Relaxed structures: Pnma PtSi(011) on P63/mmc NiSb(0001)

2 cells of PtSi(011) on 6 of NiSb(0001), with [01-1] along [1-100]; the film is strained by +4.7% and −2.3% in the plane and −1.2% along its normal. The learned potential PET-MAD placed the film on the substrate, for up to three pairs of terminations. DFT then relaxed up to 6 Å on each side of the interface, with the rest of the substrate held and the rest of the film rigid, and the same atoms of each slab alone.

The interface (30 Ni, 32 Pt, 30 Sb and 32 Si atoms), relaxed in r2SCAN+rVV10:
124
Lattice="0 6.7807 0 -11.7445 0 0 0 0 38.4" pbc="T T F"
Sb -9.787 1.128 7.538
Sb -5.872 1.128 7.538
Sb -1.957 1.128 7.538
Sb -7.829 4.518 7.538
Sb -3.914 4.518 7.538
Sb 0 4.518 7.538
Ni -9.785 3.389 8.755
Ni -5.87 3.389 8.755
Ni -1.956 3.389 8.755
Ni -11.743 6.779 8.755
Ni -7.828 6.779 8.755
Ni -3.913 6.779 8.755
Sb -11.742 2.261 9.949
Sb -7.827 2.261 9.949
Sb -3.913 2.261 9.949
Sb -9.785 5.651 9.949
Sb -5.87 5.651 9.949
Sb -1.955 5.651 9.949
Ni -9.788 3.389 11.295
Ni -5.874 3.389 11.295
Ni -1.959 3.389 11.295
Ni -7.831 6.779 11.295
Ni -3.916 6.779 11.295
Ni -0.001 6.779 11.295
Sb -9.787 1.13 12.541
Sb -5.872 1.13 12.541
Sb -1.957 1.13 12.541
Sb -7.83 4.52 12.541
Sb -3.915 4.52 12.541
Sb 0 4.52 12.541
Ni -7.83 0 13.817
Ni -3.915 0 13.817
Ni 0 0 13.817
Ni -9.787 3.39 13.817
Ni -5.872 3.39 13.817
Ni -1.957 3.39 13.817
Sb -11.729 2.246 15.102
Sb -7.843 2.255 15.117
Sb -3.924 2.268 15.059
Sb -5.895 5.641 15.094
Sb -9.793 5.654 15.123
Sb -1.955 5.657 15.07
Ni -1.97 3.382 16.296
Ni -3.929 6.735 16.314
Ni -11.734 0.037 16.375
Ni -9.785 3.34 16.405
Ni -5.878 3.42 16.365
Ni -7.87 6.772 16.388
Sb -5.834 1.151 17.544
Sb -2.062 1.106 17.609
Sb -0.006 4.539 17.551
Sb -7.887 4.514 17.726
Sb -3.883 4.481 17.676
Sb -9.76 1.149 17.887
Ni -1.885 3.304 18.725
Ni -7.611 0.002 18.848
Ni -0.16 0.086 18.849
Ni -4.026 6.692 18.811
Ni -5.884 3.454 18.865
Ni -9.871 3.569 18.946
Si -5.708 5.449 20.021
Si -6.636 1.702 20.146
Si -0.682 1.968 20.146
Si -11.537 5.093 20.201
Pt -7.699 3.763 20.861
Pt -10.524 0.413 21.039
Pt -1.803 4.016 21.149
Pt -4.651 0.646 21.169
Pt -1.708 6.757 21.169
Pt -4.803 3.404 21.282
Pt -10.606 3.189 21.371
Pt -7.554 6.553 21.363
Si -8.687 1.836 21.969
Si -2.789 1.978 21.964
Si -9.463 5.234 21.993
Si -3.657 5.367 21.968
Si -6.592 3.537 23.032
Si -11.653 0.131 23.102
Si -5.815 0.112 23.182
Si -0.661 3.494 23.172
Pt -4.756 2.142 23.93
Pt -1.719 5.528 23.918
Pt -10.583 2.119 23.992
Pt -7.638 5.515 23.98
Pt -7.699 1.584 24.209
Pt -1.819 1.587 24.244
Pt -10.519 4.956 24.225
Pt -4.654 4.983 24.231
Si -9.517 0.194 25.095
Si -3.641 0.207 25.073
Si -8.696 3.589 25.096
Si -2.845 3.596 25.075
Si -11.592 1.893 26.128
Si -5.72 1.893 26.128
Si -6.627 5.284 26.131
Si -0.755 5.284 26.131
Pt -7.57 0.524 27.01
Pt -1.698 0.524 27.01
Pt -10.648 3.913 27.006
Pt -4.776 3.913 27.006
Pt -7.661 3.336 27.255
Pt -1.789 3.336 27.255
Pt -10.557 6.726 27.253
Pt -4.685 6.726 27.253
Si -9.511 1.964 28.087
Si -3.639 1.964 28.087
Si -8.708 5.355 28.085
Si -2.836 5.355 28.085
Si -6.562 0.171 29.257
Si -0.689 0.171 29.257
Si -11.664 3.563 29.251
Si -5.792 3.563 29.251
Pt -7.71 2.186 29.904
Pt -1.837 2.186 29.904
Pt -10.515 5.578 29.907
Pt -4.643 5.578 29.907
Pt -10.581 1.567 30.19
Pt -4.709 1.567 30.19
Pt -7.647 4.957 30.189
Pt -1.775 4.957 30.189
Si -8.672 0.211 30.935
Si -2.799 0.211 30.935
Si -9.549 3.599 30.926
Si -3.677 3.599 30.926

The strained slab of Pnma PtSi(011) alone (32 Pt and 32 Si atoms), relaxed in r2SCAN+rVV10:
64
Lattice="0 6.7807 0 -11.7445 0 0 0 0 24" pbc="T T F"
Si -6.613 1.866 6.543
Si -0.741 1.866 6.543
Si -11.66 5.256 6.543
Si -5.787 5.256 6.543
Pt -10.635 0.504 7.462
Pt -4.763 0.504 7.462
Pt -7.637 3.894 7.462
Pt -1.765 3.894 7.462
Pt -10.671 3.263 7.689
Pt -4.799 3.263 7.689
Pt -7.602 6.654 7.689
Pt -1.73 6.653 7.689
Si -8.744 1.888 8.288
Si -2.872 1.888 8.288
Si -9.528 5.278 8.286
Si -3.656 5.278 8.286
Si -11.71 0.087 9.518
Si -5.838 0.087 9.519
Si -6.563 3.479 9.519
Si -0.691 3.479 9.519
Pt -10.633 2.079 10.367
Pt -4.761 2.078 10.367
Pt -7.638 5.47 10.371
Pt -1.766 5.47 10.371
Pt -7.735 1.525 10.562
Pt -1.863 1.525 10.562
Pt -10.535 4.915 10.558
Pt -4.663 4.915 10.558
Si -9.548 0.138 11.449
Si -3.676 0.138 11.449
Si -8.724 3.529 11.45
Si -2.852 3.529 11.45
Si -11.618 1.828 12.507
Si -5.746 1.828 12.507
Si -6.653 5.219 12.509
Si -0.781 5.219 12.509
Pt -7.596 0.459 13.388
Pt -1.724 0.459 13.388
Pt -10.674 3.849 13.385
Pt -4.802 3.849 13.385
Pt -7.687 3.272 13.634
Pt -1.815 3.272 13.634
Pt -10.583 6.662 13.632
Pt -4.71 6.662 13.632
Si -9.537 1.899 14.466
Si -3.665 1.899 14.466
Si -8.734 5.29 14.464
Si -2.862 5.29 14.464
Si -6.587 0.106 15.636
Si -0.715 0.106 15.636
Si -11.69 3.498 15.63
Si -5.818 3.498 15.63
Pt -7.735 2.121 16.283
Pt -1.863 2.121 16.283
Pt -10.541 5.513 16.285
Pt -4.668 5.513 16.285
Pt -10.607 1.502 16.569
Pt -4.734 1.502 16.569
Pt -7.673 4.892 16.567
Pt -1.801 4.892 16.567
Si -8.697 0.146 17.314
Si -2.825 0.146 17.314
Si -9.575 3.534 17.305
Si -3.702 3.534 17.305
